Relaxed point defects in HfAs2 (Pnma)

Each is one defect in a periodic cell, named by the atoms that it adds and removes. Nearby atoms may have rearranged, and its site needn't be the most stable one. Unless it was free, the lattice is the bulk crystal's, which may come from another functional.

One interstitial O atom (As16Hf8O), relaxed in r2SCAN with the lattice free:
25
Lattice="-0.0001 7.3779 0.0001 6.8912 -18.4448 -0.0628 0.0835 18.4449 -9.079" pbc="T T T"
As 4.375 8.283 -8.706
As 4.375 12.002 -8.706
As 6.768 2.764 -8.195
As 6.414 -0.925 -7.724
Hf 1.719 11.94 -7.607
Hf 1.719 15.722 -7.607
O 5.541 2.764 -6.81
Hf 4.988 0.949 -5.94
Hf 4.988 4.58 -5.94
As 2.92 6.453 -5.884
As 2.831 10.142 -5.77
As 0.821 8.273 -4.908
As 0.821 12.012 -4.908
As 6.123 -0.925 -4.167
As 6.121 -4.614 -4.062
As 4.016 -2.778 -3.18
As 4.016 0.929 -3.18
Hf 1.895 2.764 -3.052
Hf 1.925 6.453 -3.065
Hf 5.337 -8.303 -1.513
Hf 5.368 -4.614 -1.456
As 0.607 4.624 -1.328
As 0.607 8.283 -1.328
As 2.693 -4.614 -0.388
As 2.672 -0.925 -0.4

One interstitial B atom (As48BHf24), relaxed in r2SCAN with the lattice free:
73
Lattice="6.8023 0 8.9453 -6.8027 11.1992 0.0002 -13.6061 22.3985 17.8916" pbc="T T T"
As -2.585 4.651 0.371
Hf -1.848 4.598 3.02
As -3.859 10.264 3.144
As -5.996 12.125 4.091
As -0.757 6.432 4.895
As -7.595 13.97 4.854
As -2.838 8.358 5.791
As -9.627 15.857 5.801
Hf 1.868 2.804 5.93
Hf -4.907 10.264 5.907
Hf -1.522 6.529 7.513
Hf -1.551 10.264 7.459
Hf -8.323 14.006 7.497
As 0.577 4.668 7.617
As 0.562 8.41 7.591
As -6.249 12.12 7.635
As -4.21 10.264 8.568
As -4.186 13.996 8.568
As -2.582 8.412 9.311
As -2.582 12.117 9.311
As -9.388 15.877 9.317
As -7.306 14.074 10.227
As -0.53 10.264 10.264
As -7.344 17.752 10.262
Hf 1.542 8.381 10.378
Hf -5.232 12.154 10.403
Hf -5.253 15.862 10.378
Hf -1.856 12.113 11.968
Hf -8.651 15.93 11.966
Hf -8.659 19.615 11.968
As 2.798 6.455 12.085
As -3.933 13.991 12.089
As -10.736 17.736 12.089
As -10.747 21.464 12.088
As 0.806 8.404 13.036
As -5.983 15.886 13.042
As -12.794 23.381 13.044
As -0.799 10.264 13.806
As -7.595 17.758 13.8
As -14.363 25.296 13.841
As -2.835 12.122 14.744
As -9.637 19.605 14.744
As -16.43 27.07 14.747
Hf -11.733 21.464 14.827
Hf -4.908 13.996 14.857
Hf -4.935 17.725 14.876
Hf -8.323 17.722 16.442
Hf -8.35 21.464 16.473
As -13.044 23.318 16.538
Hf -15.128 25.198 16.459
As -6.226 15.86 16.563
As -6.249 19.607 16.58
As -4.187 17.731 17.513
As -11.018 21.464 17.51
As -10.995 25.204 17.501
As -9.415 19.561 18.263
As -9.415 23.366 18.263
As -7.323 21.464 19.242
As -14.147 25.175 19.208
As -14.109 28.853 19.173
Hf -5.233 19.574 19.349
Hf -12.064 23.347 19.324
Hf -12.056 27.065 19.323
B -8.592 21.464 20.886
Hf -8.673 23.701 20.921
Hf -15.476 30.425 20.922
As -10.807 25.273 21.031
As -5.991 19.547 21.989
As -12.786 27.041 21.988
As -7.622 21.464 22.67
As -9.641 23.37 23.683
Hf -11.711 28.931 23.803
As -10.995 28.923 26.446

One interstitial C atom (As48CHf24), relaxed in r2SCAN with the lattice free:
73
Lattice="6.8067 0 8.9414 -6.8076 11.1806 0.0006 -13.617 22.3613 17.8854" pbc="T T T"
As -2.584 4.67 0.36
Hf -1.854 4.645 3.003
As -3.921 6.536 3.148
As -3.921 10.228 3.148
As -5.996 12.109 4.068
As -0.758 6.485 4.822
As -7.599 13.96 4.82
As -2.905 8.382 5.783
Hf 1.877 2.789 5.883
Hf -4.964 10.27 5.908
Hf -1.502 6.224 7.469
C -1.641 8.382 7.453
Hf -1.502 10.54 7.469
Hf -8.337 13.912 7.466
As 0.621 4.592 7.591
As 0.532 8.382 7.608
As -6.249 12.105 7.595
As -4.203 10.292 8.538
As -4.196 13.993 8.541
As -2.591 8.382 9.232
As -2.602 12.197 9.325
As -9.41 15.747 9.326
As -0.536 10.271 10.232
As -7.354 13.969 10.247
As -7.343 17.674 10.233
Hf 1.55 8.382 10.366
Hf -5.262 12.112 10.359
Hf -5.239 15.836 10.373
Hf -8.631 19.562 11.911
Hf -1.853 12.108 11.951
Hf -8.66 15.837 11.952
As -10.748 17.715 12.03
As -10.748 21.41 12.03
As -3.95 13.968 12.063
As 0.827 8.382 13.017
As -5.997 15.836 13.01
As -12.789 23.298 13.003
As -0.804 10.233 13.758
As -7.611 17.712 13.758
As -14.407 25.165 13.763
As -2.835 12.091 14.706
As -2.866 15.771 14.683
As -9.648 19.563 14.718
As -16.45 27.034 14.708
Hf -4.931 13.975 14.826
Hf -11.725 21.439 14.829
Hf -4.965 17.675 14.85
Hf -8.339 17.715 16.417
Hf -8.339 21.411 16.417
Hf -15.146 25.213 16.408
As -6.25 15.84 16.537
As -6.251 19.563 16.533
As -12.995 23.352 16.534
As -4.204 17.652 17.48
As -10.993 21.397 17.485
As -11.005 25.132 17.483
As -9.394 23.274 18.245
As -9.371 19.563 18.258
As -7.351 21.427 19.189
As -14.163 25.156 19.19
As -14.159 28.879 19.19
Hf -5.284 19.563 19.276
Hf -12.048 23.289 19.316
Hf -12.071 27.013 19.302
Hf -8.663 23.299 20.888
Hf -15.432 30.743 20.917
As -10.759 25.157 21.006
As -12.79 27.008 21.945
As -5.96 19.563 21.955
As -7.567 21.46 22.706
As -9.675 23.354 23.626
Hf -11.726 28.866 23.771
As -10.994 28.909 26.427
